Relaxed structures from a DFT study of the gas-phase ligand exchange MoOF4 + AlCl3 → MoOClF3 + AlCl2F

They can include metastable forms and fragments. Learned potentials proposed many of the starting structures.

A free molecule (4 F, 1 Mo and 1 O atoms, singlet), relaxed in ωB97X-D3(BJ):
6
pbc="F F F"
Mo 0.011 -0.037 0.036
F -0.389 1.476 0.994
F 0.215 -0.868 -1.588
F 1.619 0.77 -0.321
F -1.794 -0.16 -0.274
O 0.338 -1.182 1.153

A free molecule (1 Cl, 3 F, 1 Mo and 1 O atoms, singlet), relaxed in ωB97X-D3(BJ):
6
pbc="F F F"
Mo -0.004 -0.089 0.022
Cl -0.396 2.033 0.682
F 1.775 0.226 0.36
F 0.615 -1.166 -1.334
F -1.529 0.036 -0.996
O -0.461 -1.041 1.265

The products' complex (1 Al, 3 Cl, 4 F, 1 Mo and 1 O atoms, singlet), relaxed in ωB97X-D3(BJ):
10
pbc="F F F"
Mo 0.535 -0.199 -1.207
F 0.205 -1.894 -0.622
F 0.843 0.024 1.002
F -1.267 0.119 -0.2
F 0.597 1.614 -1.033
O -0.11 -0.302 -2.699
Al -0.804 0.268 1.54
Cl -1.545 -1.359 2.597
Cl -1.146 2.212 2.188
Cl 2.693 -0.483 -1.565

The products' complex (1 Al, 3 Cl, 4 F, 1 Mo and 1 O atoms, singlet), relaxed in ωB97X-V:
10
pbc="F F F"
Mo 0.54 -0.2 -1.215
F 0.211 -1.893 -0.63
F 0.833 0.027 1
F -1.258 0.12 -0.197
F 0.604 1.611 -1.04
O -0.112 -0.302 -2.705
Al -0.812 0.27 1.555
Cl -1.551 -1.362 2.608
Cl -1.155 2.216 2.199
Cl 2.701 -0.486 -1.575

An intermediate (1 Al, 3 Cl, 4 F, 1 Mo and 1 O atoms, singlet), relaxed in ωB97X-D3(BJ):
10
pbc="F F F"
Mo -0.869 -1.105 -0.198
F 0.724 0.261 -0.961
F -0.792 -1.946 -1.799
F -1.873 0.275 -0.844
F 0.63 -1.926 0.439
O -2.012 -1.926 0.624
Al 1.126 1.433 0.259
Cl -0.422 0.481 1.646
Cl 3.011 1.112 1.066
Cl 0.475 3.342 -0.232

The reactants' complex (1 Al, 3 Cl, 4 F, 1 Mo and 1 O atoms, singlet), relaxed in ωB97X-D3(BJ):
10
pbc="F F F"
Mo 0.569 -0.591 1.264
F 1.286 -1.344 2.75
F -0.276 0.837 0.205
F 2.02 0.483 1.111
F -1.072 -0.653 2.033
O 0.679 -1.782 0.172
Al -0.753 0.81 -1.632
Cl -2.066 -0.831 -1.543
Cl 1.156 0.363 -2.395
Cl -1.544 2.708 -1.964
